Relaxed surfaces of Sr2ReC2 (Pnma)

Miller indices refer to the conventional cell with roughly a = 6.9 Å, b = 5.5 Å, c = 10.8 Å. A slab's termination, or an adsorbate's site, needn't be the most stable one. Unless it was free, the lattice is the bulk crystal's, which may come from another functional.

A (011) slab (24 C, 12 Re and 24 Sr atoms), relaxed in PBEsol:
60
Lattice="6.7907 0 0 0 12.3185 0 0 0 29.5093" pbc="T T F"
Sr 4.231 4.556 7.791
Sr 5.955 10.716 7.791
C 4.93 0.51 8.811
C 5.256 6.669 8.811
Sr 2.18 0.894 8.981
Sr 1.215 7.054 8.981
Re 5.287 2.178 9.478
Re 4.899 8.337 9.478
C 0.302 2.944 9.799
C 3.093 9.103 9.799
C 3.658 3.152 9.903
C 6.528 9.312 9.903
Re 1.874 3.973 10.206
Re 1.522 10.132 10.206
Sr 5.55 5.13 10.991
Sr 4.636 11.289 10.991
C 1.567 5.544 11.131
C 1.828 11.703 11.131
Sr 0.336 1.423 12.098
Sr 3.06 7.582 12.098
Sr 3.733 2.366 12.53
Sr 6.453 8.525 12.53
C 5.267 4.35 13.547
C 4.919 10.51 13.547
Sr 1.306 4.785 13.744
Sr 2.089 10.944 13.744
Re 4.984 5.989 14.338
Re 5.202 12.148 14.338
C 0.19 0.613 14.715
C 3.205 6.772 14.715
C 3.586 0.81 14.794
C 6.6 6.97 14.794
Re 1.807 1.594 15.171
Re 1.589 7.753 15.171
Sr 5.485 2.798 15.765
Sr 4.702 8.957 15.765
C 1.524 3.232 15.963
C 1.871 9.391 15.963
Sr 3.058 5.216 16.979
Sr 0.338 11.376 16.979
Sr 3.731 0 17.411
Sr 6.455 6.16 17.411
C 5.224 2.039 18.378
C 4.963 8.198 18.378
Sr 1.241 2.453 18.518
Sr 2.154 8.612 18.518
Re 4.917 3.61 19.303
Re 5.269 9.769 19.303
C 3.133 4.43 19.607
C 0.262 10.589 19.607
C 6.489 4.639 19.71
C 3.697 10.798 19.71
Re 1.504 5.405 20.031
Re 1.892 11.564 20.031
Sr 5.576 0.529 20.528
Sr 4.61 6.688 20.528
C 1.535 0.913 20.699
C 1.86 7.073 20.699
Sr 2.56 3.026 21.718
Sr 0.836 9.185 21.718
